Relaxed structures: Fm-3m Ca(111) on Fm-3m Cu(111)

4 cells of Ca(111) on 9 of Cu(111), with [1-10] along [10-1]; the film is strained by −3.6% and −3.6% in the plane and +0.6% along its normal. The learned potential PET-MAD placed the film on the substrate, for up to three pairs of terminations. DFT then relaxed up to 6 Å on each side of the interface, with the rest of the substrate held and the rest of the film rigid, and the same atoms of each slab alone.

The interface (Ca16Cu54), relaxed in r2SCAN+rVV10:
70
Lattice="7.5718 0 0 -3.7859 6.5574 0 0 0 35.84" pbc="T T F"
Cu 1.262 0.724 6.769
Cu 3.786 0.724 6.769
Cu 6.31 0.724 6.769
Cu 0.001 2.909 6.769
Cu 2.524 2.909 6.769
Cu 5.048 2.909 6.769
Cu -1.261 5.095 6.769
Cu 1.262 5.095 6.769
Cu 3.786 5.095 6.769
Cu 0 1.452 8.796
Cu 2.524 1.452 8.796
Cu 5.048 1.452 8.796
Cu -1.262 3.638 8.796
Cu 1.262 3.638 8.796
Cu 3.786 3.638 8.796
Cu -2.524 5.824 8.796
Cu 0 5.824 8.796
Cu 2.524 5.824 8.796
Cu 0.005 0.002 10.829
Cu 2.529 0.002 10.829
Cu 5.053 0.002 10.829
Cu -1.257 2.188 10.829
Cu 1.267 2.188 10.829
Cu 3.791 2.188 10.829
Cu -2.519 4.374 10.829
Cu 0.005 4.374 10.829
Cu 2.529 4.374 10.829
Cu 1.262 0.734 12.903
Cu 3.787 0.74 12.893
Cu 6.31 0.746 12.881
Cu -0.009 2.916 12.873
Cu 2.529 2.914 12.866
Cu 5.053 2.919 12.881
Cu -1.266 5.11 12.897
Cu 1.258 5.116 12.863
Cu 3.795 5.113 12.877
Cu -1.27 3.647 14.95
Cu 1.25 3.646 14.851
Cu 3.803 3.647 14.894
Cu -0.005 5.852 14.935
Cu 2.528 5.863 14.885
Cu -0.009 1.469 14.96
Cu 2.528 1.463 14.955
Cu 5.053 1.476 14.968
Cu -2.521 5.844 14.983
Cu 2.502 4.39 16.804
Cu 0.032 4.386 16.924
Cu 7.545 0.001 17.046
Cu 1.267 2.249 16.957
Cu 3.76 2.235 17.027
Cu 5.02 4.385 17.043
Cu 1.269 6.544 16.994
Cu 2.533 0.023 17.107
Cu -1.252 2.215 17.111
Ca 2.87 4.495 19.429
Ca 0.953 1.207 19.499
Ca 4.739 1.211 19.507
Ca -0.95 4.496 19.482
Ca 2.861 0.127 22.794
Ca 6.648 0.122 22.784
Ca 0.972 3.408 22.775
Ca 4.752 3.408 22.782
Ca -0.921 2.338 26.033
Ca 2.865 2.338 26.033
Ca -2.814 5.617 26.033
Ca 0.972 5.617 26.033
Ca 0.97 1.254 29.21
Ca 4.755 1.254 29.21
Ca -0.923 4.532 29.21
Ca 2.863 4.532 29.21

The strained slab of Fm-3m Ca(111) alone (Ca16), relaxed in r2SCAN+rVV10:
16
Lattice="7.5718 0 0 -3.7859 6.5574 0 0 0 23.04" pbc="T T F"
Ca -0.927 4.658 6.739
Ca 2.859 4.66 6.75
Ca 0.969 1.379 6.759
Ca 4.752 1.381 6.758
Ca 2.859 0.291 9.91
Ca 6.646 0.296 9.916
Ca 0.964 3.573 9.906
Ca 4.75 3.576 9.906
Ca -0.927 2.482 13.125
Ca 2.859 2.482 13.125
Ca -2.82 5.761 13.125
Ca 0.966 5.761 13.125
Ca 0.964 1.398 16.301
Ca 4.75 1.398 16.301
Ca -0.929 4.676 16.301
Ca 2.857 4.676 16.301
